Relaxed point defects in Ti5TaN6 (C2/m)

Each is one defect in a periodic cell, named by the atoms that it adds and removes. Nearby atoms may have rearranged, and its site needn't be the most stable one. Unless it was free, the lattice is the bulk crystal's, which may come from another functional.

Te in place of one N atom (N47Ta8TeTi40), relaxed in r2SCAN:
96
Lattice="3.4917 0 -9.8411 -10.4436 0 -0.0136 5.2218 9.0484 0.0068" pbc="T T T"
Ti 3.483 0 -9.816
Ti -4.334 4.515 -9.836
Ti 0.888 4.534 -9.829
N -3.314 0 -8.738
N 1.677 3.11 -8.715
N -3.545 5.938 -8.722
N 1.743 0 -8.649
N -6.074 1.521 -8.646
N -0.851 1.531 -8.633
N -3.469 2.98 -8.637
N -0.859 4.537 -8.64
N 4.363 4.511 -8.633
N 1.752 6.068 -8.631
N -0.852 7.527 -8.639
N 4.371 7.517 -8.626
Ta -4.939 0 -7.56
Ti 2.499 1.755 -7.574
Ti -2.722 7.293 -7.581
Ta 0.02 0 -7.384
Ti -2.573 1.487 -7.396
Ti -5.217 2.996 -7.401
Ti 0.013 3.04 -7.397
Ta -2.62 4.508 -7.402
Ta 2.602 4.54 -7.395
Ti 5.234 6.008 -7.39
Ti 0.005 6.053 -7.395
Ti 2.649 7.561 -7.389
N -4.315 1.539 -6.158
N -1.726 3.011 -6.158
N 3.496 6.037 -6.152
N 0.907 7.509 -6.151
Te -7.021 0 -6.13
N -1.738 0 -6.133
N 0.854 1.532 -6.142
N 3.5 3.04 -6.138
N -4.356 4.521 -6.143
N 0.865 4.527 -6.136
N -1.722 6.008 -6.145
N 6.076 7.516 -6.136
Ti -3.489 0 -4.939
Ti -0.909 1.542 -4.92
Ti -3.461 3.017 -4.916
Ti 1.743 2.972 -4.911
Ti -6.067 4.549 -4.919
Ti -0.845 4.5 -4.913
Ti 1.761 6.031 -4.909
Ti -3.479 6.077 -4.917
Ti 4.313 7.506 -4.914
Ti -5.951 1.755 -4.762
Ti -0.729 7.294 -4.756
Ti 1.449 0 -4.696
N -5.186 0 -3.7
N -7.849 1.526 -3.681
N -2.631 1.53 -3.685
N -0.01 2.977 -3.684
N -2.58 4.541 -3.701
N 2.641 4.508 -3.694
N -5.231 6.072 -3.691
N -2.627 7.522 -3.674
N 2.591 7.518 -3.678
N -0.119 0 -3.628
N -5.168 3.1 -3.632
N 0.053 5.948 -3.626
Ta -6.95 0 -2.485
Ta -1.752 0 -2.456
Ti -4.344 1.522 -2.463
Ti -6.949 3.02 -2.463
Ti -1.739 3.03 -2.452
Ta -4.35 4.545 -2.474
Ta 0.872 4.503 -2.467
Ti -1.728 6.028 -2.457
Ti 0.877 7.526 -2.456
Ti 0.856 1.499 -2.424
Ti 3.483 6.019 -2.446
Ti -4.366 7.549 -2.431
N -8.715 0 -1.226
N -3.499 0 -1.217
N -6.064 1.522 -1.247
N -0.883 1.519 -1.216
N -3.473 3.031 -1.235
N 1.753 2.993 -1.218
N -6.102 4.52 -1.225
N -0.88 4.528 -1.218
N 1.749 6.017 -1.228
N -3.468 6.056 -1.225
N -0.842 7.526 -1.241
N 4.339 7.53 -1.209
Ti -5.214 0 -0.008
Ti -7.812 1.518 -0.032
Ti -2.62 1.558 -0.009
Ti -5.214 2.999 -0.021
Ti -0.016 2.996 -0.007
Ti 0.008 6.049 -0.014
Ti -5.238 6.052 -0.014
Ti -2.59 7.53 -0.025
Ti 2.602 7.49 -0.003
